Relaxed surfaces of CaPd5As2 (Immm)

Miller indices refer to the conventional cell with roughly a = 4.1 Å, b = 7.3 Å, c = 9.7 Å. A slab's termination, or an adsorbate's site, needn't be the most stable one. Unless it was free, the lattice is the bulk crystal's, which may come from another functional.

A (103) slab (10 As, 5 Ca and 25 Pd atoms), relaxed in r2SCAN:
40
Lattice="7.2188 0 0 -3.6094 7.7343 0 0 0 26.2523" pbc="T T F"
As 3.609 1.675 7.337
Pd 2.271 3.706 8.132
Pd 4.947 3.706 8.132
Pd 3.609 6.393 8.101
Ca 0 6.354 8.211
Pd 1.442 1.038 8.292
Pd 5.776 1.038 8.292
As 0 3.157 8.606
As 3.609 4.924 9.9
Ca 3.609 1.82 10.5
Pd -2.213 7.109 10.494
Pd 2.213 7.109 10.494
Pd 0 1.891 10.645
Pd -1.391 4.359 10.756
Pd 1.391 4.359 10.756
As 0 6.52 11.26
As 0 0.335 12.515
Pd 1.397 2.538 13.01
Pd 5.822 2.538 13.01
Pd 0 5.008 13.126
Ca 3.609 5.008 13.126
Pd -1.397 7.479 13.242
Pd 1.397 7.479 13.242
As 3.609 1.947 13.737
As 0 3.496 14.992
Pd -1.391 5.657 15.496
Pd 1.391 5.657 15.496
Pd 3.609 0.391 15.607
Ca 0 0.463 15.753
Pd 2.213 2.907 15.758
Pd 5.006 2.907 15.758
As 3.609 5.092 16.353
As 0 6.86 17.646
Pd 2.167 1.244 17.96
Pd 5.052 1.244 17.96
Ca 0 3.663 18.042
Pd -2.271 6.311 18.12
Pd 2.271 6.311 18.12
Pd 3.609 3.623 18.151
As 0 0.608 18.915

A (110) slab (12 As, 6 Ca and 30 Pd atoms), relaxed in r2SCAN:
48
Lattice="8.2787 0 0 0 9.5627 0 0 0 25.622" pbc="T T F"
Ca 0.464 0 7.885
Pd 5.372 1.315 8.423
Pd 5.372 8.247 8.423
Pd 1.231 3.453 8.506
Pd 1.231 6.11 8.506
As 3.265 2.391 9.09
As 7.351 2.41 9.101
As 3.265 7.172 9.09
As 7.351 7.153 9.101
Pd 3.044 0 9.329
Pd 7.204 4.781 9.371
Pd 0.876 1.426 10.397
Pd 5.105 3.309 10.379
Pd 5.105 6.254 10.379
Pd 0.876 8.137 10.397
Ca 6.392 0 11.015
Ca 2.334 4.781 11.053
Pd 3.321 1.518 11.657
Pd 7.536 3.356 11.74
Pd 7.536 6.206 11.74
Pd 3.321 8.045 11.657
Pd 1.214 0 12.823
As 5.292 2.375 12.771
Pd 5.251 4.781 12.799
As 5.292 7.188 12.771
As 1.173 2.406 12.851
As 1.173 7.156 12.851
Pd 7.209 1.425 13.882
Pd 7.209 8.138 13.882
Pd 3.144 3.263 13.965
Pd 3.144 6.299 13.965
Ca 4.132 0 14.569
Ca 0.074 4.781 14.607
Pd 1.36 1.472 15.243
Pd 5.589 3.356 15.225
Pd 5.589 6.207 15.225
Pd 1.36 8.09 15.243
Pd 7.54 0 16.251
Pd 3.422 4.781 16.293
As 3.201 2.391 16.532
As 7.393 2.372 16.521
As 3.201 7.172 16.532
As 7.393 7.191 16.521
Pd 5.235 1.328 17.116
Pd 5.235 8.234 17.116
Pd 1.093 3.466 17.199
Pd 1.093 6.097 17.199
Ca 6.001 4.781 17.737

A (121) slab (8 As, 4 Ca and 20 Pd atoms), relaxed in r2SCAN:
32
Lattice="6.3242 0 0 -0.393 8.526 0 0 0 24.1729" pbc="T T F"
As 3.472 8.503 7.513
Pd 4.085 6.099 7.839
Pd 1.948 1.489 8.155
Pd 1.603 7.194 8.269
Ca 5.218 2.669 8.404
Pd 2.073 4.399 8.367
As -0.097 5.549 8.669
Pd 5.47 8.298 8.884
As 2.622 2.83 10.068
Pd 3.332 0.216 10.153
Pd 0.395 4.217 10.673
Pd 0.796 1.423 10.811
Ca 3.815 5.648 10.784
Pd 0.685 7.065 10.851
As 4.917 8.496 11.45
Pd 4.545 2.491 11.492
Pd 2.003 3.133 12.681
As 1.238 5.654 12.723
Pd 5.47 7.085 13.322
Pd 5.753 4.201 13.362
Ca 2.34 8.502 13.389
Pd 6.153 1.407 13.5
Pd 3.216 5.408 14.02
As 3.926 2.793 14.105
Pd 0.685 5.852 15.289
As 0.321 0.074 15.504
Pd 4.476 1.225 15.806
Ca 1.33 2.954 15.769
Pd 4.552 6.956 15.904
Pd 4.6 4.135 16.018
Pd 2.07 8.051 16.334
As 2.683 5.647 16.66

A (100) slab (12 As, 6 Ca and 30 Pd atoms), relaxed in r2SCAN:
48
Lattice="7.2188 0 0 0 9.5627 0 0 0 25.1522" pbc="T T F"
As 3.609 2.376 7.27
As 3.609 7.187 7.27
Ca 0 0 7.647
Pd 3.609 0 7.59
Pd 1.469 3.408 7.693
Pd 5.749 3.408 7.693
Pd 1.469 6.155 7.693
Pd 5.749 6.155 7.693
Ca 3.609 4.781 9.398
Pd 2.221 1.423 9.506
Pd 4.998 1.423 9.506
As 0 2.39 9.474
As 0 7.173 9.474
Pd 2.221 8.14 9.506
Pd 4.998 8.14 9.506
Pd 0 4.781 9.67
As 3.609 2.405 11.514
As 3.609 7.158 11.514
Ca 0 0 11.578
Pd 3.609 0 11.566
Pd 1.395 3.323 11.593
Pd 5.824 3.323 11.593
Pd 1.395 6.24 11.593
Pd 5.824 6.24 11.593
Pd 2.215 1.459 13.56
Pd 5.004 1.459 13.56
As 0 2.377 13.638
Pd 0 4.781 13.587
Ca 3.609 4.781 13.574
As 0 7.186 13.638
Pd 2.215 8.104 13.56
Pd 5.004 8.104 13.56
Pd 3.609 0 15.483
Pd 1.388 3.358 15.646
Pd 5.83 3.358 15.646
Pd 1.388 6.205 15.646
Pd 5.83 6.205 15.646
As 3.609 2.392 15.679
As 3.609 7.171 15.679
Ca 0 0 15.754
Pd 2.14 1.374 17.459
Pd 5.079 1.374 17.459
Ca 3.609 4.781 17.505
Pd 2.14 8.189 17.459
Pd 5.079 8.189 17.459
Pd 0 4.781 17.562
As 0 2.405 17.882
As 0 7.157 17.882
